Relaxed surfaces of TcSc17Mo3FO35 (P1)

Miller indices refer to the conventional cell with roughly a = 9.2 Å, b = 9.2 Å, c = 8.8 Å, alpha = 90.0°, beta = 89.9°, gamma = 119.8°. A slab's termination, or an adsorbate's site, needn't be the most stable one. Unless it was free, the lattice is the bulk crystal's, which may come from another functional.

A (101) slab (2 F, 6 Mo, 70 O, 34 Sc and 2 Tc atoms, net moment 2 μB), relaxed in r2SCAN with the first 43 atoms held:
114
Lattice="9.2743 0 0 4.332 11.7565 0 0 0 26.5192" pbc="T T F"
O 7.469 2.513 11.122
O 8.098 7.861 11.144
O 12.568 11.709 11.103
O 3.563 3.947 11.22
O 2.691 6.461 11.202
O 7.208 10.363 11.155
Sc 5.516 3.292 11.31
Sc 5.298 11.193 11.329
Sc 10.009 7.162 11.355
Tc 11.314 10.185 11.512
Sc 2.218 2.415 11.725
Sc 6.758 6.355 11.706
O 4.053 1.326 11.816
O 8.666 5.211 11.851
O 3.765 9.113 11.864
O 10.051 9.034 12.509
O 0.834 1.172 12.579
O 5.463 5.065 12.594
Sc 8.087 1.473 12.754
Sc 3.381 5.354 12.789
Sc 7.864 9.248 12.754
F 10.862 11.729 13.019
O 1.632 4.05 13.062
O 6.296 7.875 13.142
O 5.835 2.484 13.378
O 5.538 10.426 13.389
O 10.184 6.559 13.467
Mo 4.629 1.043 13.689
Mo 9.309 4.901 13.662
Mo 4.556 8.829 13.695
O 8.406 3.244 13.842
O 8.271 11.085 13.803
O 3.625 7.164 13.896
O 3.018 1.884 14.191
O 7.676 5.719 14.268
O 12.213 9.707 14.347
Sc 1.367 0.505 14.526
Sc 5.965 4.415 14.455
Sc 10.582 8.394 14.515
O 8.598 0.77 14.69
O 3.918 4.64 14.678
O 8.493 8.626 14.654
O 9.933 4.598 15.47
O 4.717 1.495 6.638
O 9.213 5.374 6.739
O 4.414 9.315 6.705
O 5.611 4.345 7.412
O 1.051 0.393 7.47
O 10.147 8.246 7.485
Mo 4.702 2.814 7.706
Mo 9.206 6.721 7.772
Mo 4.428 10.646 7.759
O 11.886 11.19 8.228
O 2.909 3.284 8.296
O 7.407 7.237 8.258
Sc 1.243 2.076 8.635
Sc 5.776 5.978 8.64
Sc 10.246 9.955 8.555
O 8.529 2.399 8.74
O 3.795 6.279 8.801
O 8.293 10.254 8.75
O 5.287 2.019 9.414
O 5.045 9.857 9.446
O 9.833 5.961 9.459
Sc 7.232 1.079 9.572
Sc 7.029 8.888 9.638
Sc 2.535 4.934 9.683
Sc 3.884 0.08 10.135
O 1.96 0.905 10.131
Sc 8.485 3.985 10.09
O 6.542 4.818 10.11
Sc 3.757 7.877 10.128
O 11.102 8.824 10.079
O 10.417 3.441 10.273
O 5.678 7.367 10.285
O 10.159 11.279 10.32
O 5.533 0.645 15.392
Sc 7.125 7.416 15.419
O 5.292 8.408 15.471
Sc 2.542 3.489 15.578
Sc 11.649 11.222 15.617
Sc 8.569 2.467 16.038
O 6.443 11.121 16.019
O 6.647 3.328 16.07
O 11.206 7.233 16.066
Sc 8.413 10.469 16.132
O 1.215 1.937 16.187
Sc 3.9 6.683 16.171
O 10.318 9.748 16.219
O 5.811 5.746 16.268
O 3.769 2.575 16.862
O 8.166 6.357 16.903
O 12.812 10.378 16.957
Sc 10.19 5.882 17.123
Sc 5.507 1.603 17.163
O 7.377 8.894 17.243
Sc 5.39 9.646 17.209
O 7.529 1.088 17.281
O 2.741 4.998 17.272
Tc 6.867 4.661 17.521
O 4.266 0.073 17.665
O 8.527 3.974 17.735
O 4.076 7.911 17.726
Sc 2.383 0.894 17.763
Sc 11.504 8.832 17.835
O 5.699 3.598 18.485
Sc 3.583 3.686 18.517
O 10.023 7.395 18.531
Sc 8.113 7.566 18.471
O 5.438 11.234 18.571
Sc 12.732 11.524 18.613
O 2.476 2.33 19.144
F 6.923 6.046 19.139
O 11.598 10.161 19.255

A (101) slab (2 F, 6 Mo, 70 O, 34 Sc and 2 Tc atoms, net moment 2 μB), relaxed in r2SCAN with the first 39 atoms held:
114
Lattice="9.2743 0 0 4.332 11.7565 0 0 0 27.22" pbc="T T F"
Tc 6.896 4.791 11.512
Sc 2.34 0.961 11.706
Sc 11.406 8.777 11.725
O 3.968 7.688 11.816
O 8.622 3.719 11.864
O 8.58 11.574 11.851
O 5.633 3.641 12.509
O 10.023 7.535 12.579
O 5.378 11.427 12.594
Sc 3.447 3.854 12.754
Sc 8.001 7.836 12.754
Sc 12.57 11.717 12.789
F 6.444 6.335 13.019
O 1.878 2.481 13.142
O 10.821 10.413 13.062
O 10.394 5.032 13.389
O 5.749 8.847 13.378
O 5.767 1.166 13.467
Mo 9.413 3.435 13.695
Mo 4.543 7.406 13.689
Mo 9.223 11.264 13.662
O 3.853 5.691 13.803
O 8.32 9.607 13.842
O 8.481 1.77 13.896
O 12.206 8.247 14.191
O 3.258 0.325 14.268
O 7.796 4.313 14.347
Sc 6.164 3 14.515
Sc 10.556 6.867 14.526
Sc 5.88 10.777 14.455
O 4.075 3.232 14.654
O 8.512 7.133 14.69
O 13.106 11.003 14.678
Sc 2.674 2.019 15.466
O 10.097 3.061 15.511
O 5.357 7.011 15.479
O 9.847 10.961 15.47
Sc 11.744 9.835 15.61
Sc 7.236 5.866 15.662
O 4.816 0.22 6.571
O 5.584 2.818 7.399
O 5.235 10.476 7.415
O 3.202 7.633 7.727
Mo 4.683 1.367 7.803
O 6.794 6.119 7.995
Mo 4.203 9.122 8.015
O 2.92 1.747 8.102
O 11.872 10.059 8.184
Sc 1.257 0.448 8.647
Sc 5.772 4.624 8.563
O 3.796 4.81 8.741
Sc 10.511 8.501 8.699
O 8.537 8.687 8.736
O 8.625 0.962 8.772
O 5.368 0.625 9.343
Sc 7.117 7.321 9.446
O 5.173 8.443 9.459
O 9.933 4.291 9.638
Sc 2.509 3.541 9.666
Sc 11.684 11.446 9.736
Sc 3.726 6.432 10.02
Sc 8.725 2.653 10.071
O 6.724 3.463 10.054
O 11.082 7.268 10.135
O 6.468 11.106 10.067
O 1.294 1.826 10.239
Sc 8.336 10.211 10.155
O 10.339 9.828 10.269
O 5.654 5.848 10.398
O 8.143 6.292 11.002
O 3.706 2.471 11.112
O 7.306 8.843 11.147
O 12.769 10.337 11.121
O 7.477 1.097 11.215
O 2.776 4.989 11.169
Sc 10.088 5.657 11.268
Sc 5.594 1.839 11.44
Sc 5.386 9.609 11.368
Sc 3.94 4.984 15.933
O 1.341 0.427 16.141
Sc 8.742 1.196 16.104
O 6.742 1.805 16.077
O 11.274 5.738 16.056
Sc 8.557 8.97 16.051
O 6.624 9.749 16.103
O 5.867 4.348 16.195
O 10.435 8.307 16.193
O 3.753 1.009 16.913
O 3.697 8.8 16.911
O 8.269 4.944 17.087
Sc 5.663 0.324 17.239
O 2.906 3.486 17.167
Sc 10.193 4.257 17.222
O 7.572 7.474 17.171
Sc 5.626 8.218 17.306
O 11.924 11.277 17.251
Tc 6.9 11.179 17.509
Sc 7.047 3.208 17.633
O 8.89 2.471 17.704
O 4.104 6.137 17.787
Sc 11.472 7.311 17.764
O 8.638 10.348 17.77
O 5.588 9.994 18.435
O 5.655 1.929 18.537
Sc 12.822 10.015 18.531
Sc 3.763 2.392 18.61
O 10.098 5.965 18.58
Sc 8.149 6.227 18.617
F 2.611 0.795 19.149
O 6.76 4.669 19.176
Mo 5.115 5.524 19.22
O 11.734 8.604 19.189
O 5.994 7.138 19.366
O 4.078 4.173 19.821
